Relaxed surfaces of AuBiAs (P213)

Miller indices refer to the conventional cell with roughly a = 6.7 Å. A slab's termination, or an adsorbate's site, needn't be the most stable one. Unless it was free, the lattice is the bulk crystal's, which may come from another functional.

A (100) slab with O added as an adsorbate (8 As, 8 Au, 8 Bi and 1 O atoms), relaxed in r2SCAN with the first 16 atoms held:
25
Lattice="6.6088 0 0 0 6.6088 0 0 0 26.0367" pbc="T T F"
Bi 2.434 2.128 6.018
As 0.88 5.426 6.223
Au 6.541 3.167 6.892
Au 3.153 6.203 7.091
Bi 5.784 0.565 7.527
As 4.082 3.821 7.462
As 2.412 1.108 9.333
Bi 0.962 4.492 9.342
Au 3.518 3.388 10.015
Au 0.073 0.423 10.31
As 5.907 2.836 10.857
Bi 4.043 6.086 10.89
Bi 2.566 2.781 12.647
As 0.702 6.14 12.679
Au 6.535 3.727 13.227
Au 3.091 0.084 13.521
Bi 5.662 1.172 14.2
As 4.205 4.392 14.232
Bi 1.039 4.199 15.911
As 2.553 0.615 16.12
Au 3.581 2.973 16.429
Au 0.03 0.07 16.675
O 0.099 3.287 17.623
Bi 4.181 5.515 17.563
As 5.501 2.04 17.789

A (100) slab with O added as an adsorbate (8 As, 8 Au, 8 Bi and 1 O atoms), relaxed in r2SCAN with the first 16 atoms held:
25
Lattice="6.6088 0 0 0 6.6088 0 0 0 26.0367" pbc="T T F"
Bi 2.434 2.128 6.018
As 0.88 5.426 6.223
Au 6.541 3.167 6.892
Au 3.153 6.203 7.091
Bi 5.784 0.565 7.527
As 4.082 3.821 7.462
As 2.412 1.108 9.333
Bi 0.962 4.492 9.342
Au 3.518 3.388 10.015
Au 0.073 0.423 10.31
As 5.907 2.836 10.857
Bi 4.043 6.086 10.89
Bi 2.566 2.781 12.647
As 0.702 6.14 12.679
Au 6.535 3.727 13.227
Au 3.091 0.084 13.521
Bi 5.683 1.124 14.192
As 4.172 4.407 14.22
Bi 0.889 4.004 15.956
As 2.609 0.639 16.127
Au 3.522 3.031 16.46
Au 0.14 6.591 16.709
As 5.786 2.272 17.471
Bi 4.262 5.555 17.598
O 5.927 2.662 19.06

A (100) slab (8 As, 8 Au and 8 Bi atoms), relaxed in r2SCAN with the first 16 atoms held:
24
Lattice="6.6088 0 0 0 6.6088 0 0 0 26.0367" pbc="T T F"
Bi 2.434 2.128 6.018
As 0.88 5.426 6.223
Au 6.541 3.167 6.892
Au 3.153 6.203 7.091
Bi 5.784 0.565 7.527
As 4.082 3.821 7.462
As 2.412 1.108 9.333
Bi 0.962 4.492 9.342
Au 3.518 3.388 10.015
Au 0.073 0.423 10.31
As 5.907 2.836 10.857
Bi 4.043 6.086 10.89
Bi 2.566 2.781 12.647
As 0.702 6.14 12.679
Au 6.535 3.727 13.227
Au 3.091 0.084 13.521
Bi 5.656 1.179 14.197
As 4.192 4.411 14.205
Bi 0.811 3.894 16.02
As 2.526 0.544 16.081
Au 3.46 2.926 16.442
Au 0.061 6.509 16.649
As 5.724 2.159 17.352
Bi 4.176 5.461 17.536

A (100) slab with O2H added as an adsorbate (8 As, 8 Au, 8 Bi, 1 H and 2 O atoms), relaxed in r2SCAN with the first 16 atoms held:
27
Lattice="6.6088 0 0 0 6.6088 0 0 0 26.0367" pbc="T T F"
Bi 2.434 2.128 6.018
As 0.88 5.426 6.223
Au 6.541 3.167 6.892
Au 3.153 6.203 7.091
Bi 5.784 0.565 7.527
As 4.082 3.821 7.462
As 2.412 1.108 9.333
Bi 0.962 4.492 9.342
Au 3.518 3.388 10.015
Au 0.073 0.423 10.31
As 5.907 2.836 10.857
Bi 4.043 6.086 10.89
Bi 2.566 2.781 12.647
As 0.702 6.14 12.679
Au 6.535 3.727 13.227
Au 3.091 0.084 13.521
Bi 5.662 1.136 14.179
As 4.171 4.39 14.226
Bi 0.887 4.047 15.999
As 2.574 0.679 16.097
Au 3.484 3.079 16.583
Au 0.12 6.602 16.739
As 5.787 2.275 17.355
Bi 4.191 5.635 17.63
O 6.206 2.477 19.144
O 6.033 3.865 19.575
H 5.325 3.746 20.224
